Relaxed structures: Re(0001) on Sr-ended SrZrO3(010) (orthorhombic perovskite structure)

The metal film is strained to fit the substrate, and the learned potential PET-MAD placed it. DFT then relaxed the substrate's upper half and the film's two nearest planes, with the rest of the film rigid.

The interface (36 O, 60 Re, 12 Sr and 12 Zr atoms), relaxed in r2SCAN+rVV10:
120
Lattice="5.7761 5.8243 0 -11.5522 5.8243 0 0 0 26.6153" pbc="T T F"
O -4.481 4.221 5.501
O 1.296 4.221 5.501
O -9.96 7.133 5.5
O -4.184 7.133 5.5
O 1.592 7.133 5.5
O -4.481 10.045 5.501
Zr -2.95 2.943 5.811
Zr 2.826 2.943 5.811
Zr -11.49 5.855 5.811
Zr -5.714 5.855 5.811
Zr 0.062 5.855 5.811
Zr -2.95 8.767 5.811
O -1.344 1.547 6.087
O -7.321 4.459 6.087
O -1.545 4.459 6.087
O 4.231 4.459 6.087
O -7.12 7.371 6.087
O -1.344 7.371 6.087
O -3.323 2.802 7.75
O 2.453 2.802 7.75
Sr -5.815 3.093 7.75
Sr -0.039 3.093 7.75
O -11.118 5.714 7.75
O -5.341 5.714 7.75
O 0.435 5.714 7.75
Sr -8.625 6.005 7.75
Sr -2.849 6.005 7.75
Sr 2.927 6.005 7.75
O -3.323 8.626 7.75
Sr -5.815 8.917 7.75
O -1.26 1.639 9.489
O 4.203 4.502 9.49
O -1.665 4.58 9.48
O -1.25 7.486 9.642
O -7.05 7.41 9.653
Zr 2.858 2.945 9.822
O -7.328 4.49 9.837
Zr 0.007 5.793 9.821
Zr -2.945 8.702 9.837
Zr -0.016 0.036 9.86
Zr -2.862 2.908 9.871
O 1.233 4.152 9.891
Zr -5.677 5.856 9.852
O -4.019 6.984 9.901
O -9.918 7.091 10.116
O 1.59 7.138 10.083
O -4.468 10.039 10.08
O -4.511 4.184 10.188
Sr -8.541 5.792 11.62
Sr -0.058 8.54 11.624
Sr 0.054 2.839 11.682
Sr -2.73 5.599 11.66
Sr 2.849 5.726 11.668
Sr -5.996 8.904 11.675
O 3.068 3.207 11.846
O -0.198 5.598 11.84
O 5.297 5.824 11.85
O -2.386 2.984 11.853
O -5.778 6.234 12.009
O -2.924 8.491 12
Re -3.258 8.374 13.948
Re -5.413 6.291 13.959
Re 4.839 5.885 14.35
Re -1.935 2.916 14.374
Re 2.873 3.906 14.406
Re 0.031 4.899 14.41
Re -4.536 3.659 14.548
Re -7.209 4.392 14.546
Re -9.91 5.225 14.535
Re 2.031 6.74 14.531
Re 0.839 2.102 14.585
Re -2.797 5.751 14.62
Re -8.039 7.15 14.562
Re -0.662 7.499 14.584
Re -5.871 8.918 14.624
Re -2.165 1.284 16.5
Re -0.301 3.262 16.549
Re 4.345 4.412 16.534
Re 1.661 5.148 16.515
Re 0.484 0.507 16.594
Re 2.43 2.472 16.611
Re -2.933 3.988 16.594
Re -5.646 4.809 16.581
Re -8.359 5.571 16.615
Re -1.022 5.926 16.607
Re -3.799 6.794 16.592
Re -6.417 7.46 16.604
Re 0.909 7.881 16.618
Re -1.833 8.661 16.579
Re -4.458 9.446 16.609
Re 0.87 2.084 18.839
Re -1.825 2.86 18.839
Re -4.521 3.637 18.839
Re 2.796 4.025 18.839
Re -7.216 4.413 18.839
Re 0.1 4.802 18.839
Re -9.912 5.19 18.839
Re -2.596 5.578 18.839
Re 4.721 5.966 18.839
Re -5.291 6.355 18.839
Re 2.025 6.743 18.839
Re -7.986 7.131 18.839
Re -0.67 7.52 18.839
Re -3.366 8.296 18.839
Re -6.061 9.073 18.839
Re 0.485 0.53 21.064
Re -2.211 1.307 21.064
Re 2.41 2.472 21.064
Re -0.285 3.248 21.064
Re -2.981 4.025 21.064
Re 4.336 4.413 21.064
Re -5.676 4.802 21.064
Re 1.64 5.19 21.064
Re -8.372 5.578 21.064
Re -1.055 5.966 21.064
Re -3.751 6.743 21.064
Re -6.446 7.52 21.064
Re 0.87 7.908 21.064
Re -1.825 8.684 21.064
Re -4.521 9.461 21.064

The substrate's slab alone (36 O, 12 Sr and 12 Zr atoms), relaxed in r2SCAN+rVV10:
60
Lattice="5.7761 5.8243 0 -11.5522 5.8243 0 0 0 26.6153" pbc="T T F"
O -4.481 4.221 5.501
O 1.296 4.221 5.501
O -9.96 7.133 5.5
O -4.184 7.133 5.5
O 1.592 7.133 5.5
O -4.481 10.045 5.501
Zr -2.95 2.943 5.811
Zr 2.826 2.943 5.811
Zr -11.49 5.855 5.811
Zr -5.714 5.855 5.811
Zr 0.062 5.855 5.811
Zr -2.95 8.767 5.811
O -1.344 1.547 6.087
O -7.321 4.459 6.086
O -1.545 4.459 6.086
O 4.231 4.459 6.086
O -7.12 7.371 6.087
O -1.344 7.371 6.087
O -3.323 2.802 7.75
O 2.453 2.802 7.75
Sr -5.815 3.093 7.75
Sr -0.039 3.093 7.75
O -11.118 5.714 7.75
O -5.341 5.714 7.75
O 0.435 5.714 7.75
Sr -8.625 6.005 7.75
Sr -2.849 6.005 7.75
Sr 2.927 6.005 7.75
O -3.323 8.626 7.75
Sr -5.815 8.917 7.75
O -1.167 1.727 9.578
O -7.493 4.639 9.578
O -1.717 4.639 9.578
O 4.06 4.639 9.578
O -6.943 7.551 9.578
O -1.167 7.551 9.578
Zr -2.905 2.882 9.86
Zr -5.756 5.793 9.86
Zr 0.02 5.793 9.86
Zr -8.681 8.706 9.86
Zr -2.905 8.706 9.86
Zr -5.756 11.617 9.86
O -4.623 4.065 10.102
O 1.153 4.065 10.102
O -9.812 6.976 10.101
O -4.036 6.976 10.101
O 1.74 6.976 10.101
O -4.623 9.889 10.102
Sr -0.121 2.667 11.698
Sr -8.541 5.579 11.699
Sr -2.765 5.579 11.699
Sr 3.012 5.579 11.699
Sr -5.897 8.491 11.698
Sr -0.121 8.491 11.698
O -2.522 3.07 11.855
O -6.136 5.982 11.855
O -0.36 5.982 11.855
O 5.416 5.982 11.855
O -8.299 8.894 11.855
O -2.523 8.894 11.855

The strained film alone (60 Re atoms), relaxed in r2SCAN+rVV10:
60
Lattice="5.7761 5.8243 0 -11.5522 5.8243 0 0 0 26.6153" pbc="T T F"
Re 0.86 1.945 14.129
Re -1.836 2.722 14.129
Re -4.531 3.498 14.129
Re 2.785 3.886 14.129
Re -7.227 4.275 14.129
Re 0.089 4.663 14.129
Re -9.922 5.051 14.129
Re -2.606 5.44 14.129
Re 4.71 5.828 14.129
Re -5.302 6.216 14.129
Re 2.015 6.604 14.129
Re -7.997 6.993 14.129
Re -0.681 7.381 14.129
Re -3.376 8.158 14.129
Re -6.072 8.934 14.129
Re -2.216 1.164 16.194
Re -0.291 3.105 16.194
Re -2.987 3.882 16.194
Re -5.682 4.659 16.194
Re 1.634 5.047 16.194
Re -8.378 5.435 16.194
Re -1.061 5.823 16.194
Re -11.073 6.212 16.194
Re -3.757 6.6 16.194
Re -6.452 7.377 16.194
Re 0.864 7.765 16.194
Re -9.148 8.153 16.194
Re -1.831 8.541 16.194
Re -4.527 9.318 16.194
Re -7.222 10.095 16.194
Re 0.853 1.958 18.466
Re -1.843 2.734 18.466
Re -4.538 3.511 18.466
Re 2.778 3.899 18.466
Re -7.234 4.287 18.466
Re 0.083 4.676 18.466
Re -9.929 5.064 18.466
Re -2.613 5.452 18.466
Re 4.704 5.841 18.466
Re -5.308 6.229 18.466
Re 2.008 6.617 18.466
Re -8.004 7.005 18.466
Re -0.687 7.394 18.466
Re -3.383 8.17 18.466
Re -6.079 8.947 18.466
Re -2.228 1.181 20.691
Re -0.302 3.123 20.691
Re -2.998 3.899 20.691
Re -5.694 4.676 20.691
Re 1.623 5.064 20.691
Re -8.389 5.452 20.691
Re -1.073 5.841 20.691
Re -11.084 6.229 20.691
Re -3.768 6.617 20.691
Re -6.464 7.394 20.691
Re 0.853 7.782 20.691
Re -9.159 8.17 20.691
Re -1.843 8.559 20.691
Re -4.538 9.335 20.691
Re -7.234 10.112 20.691
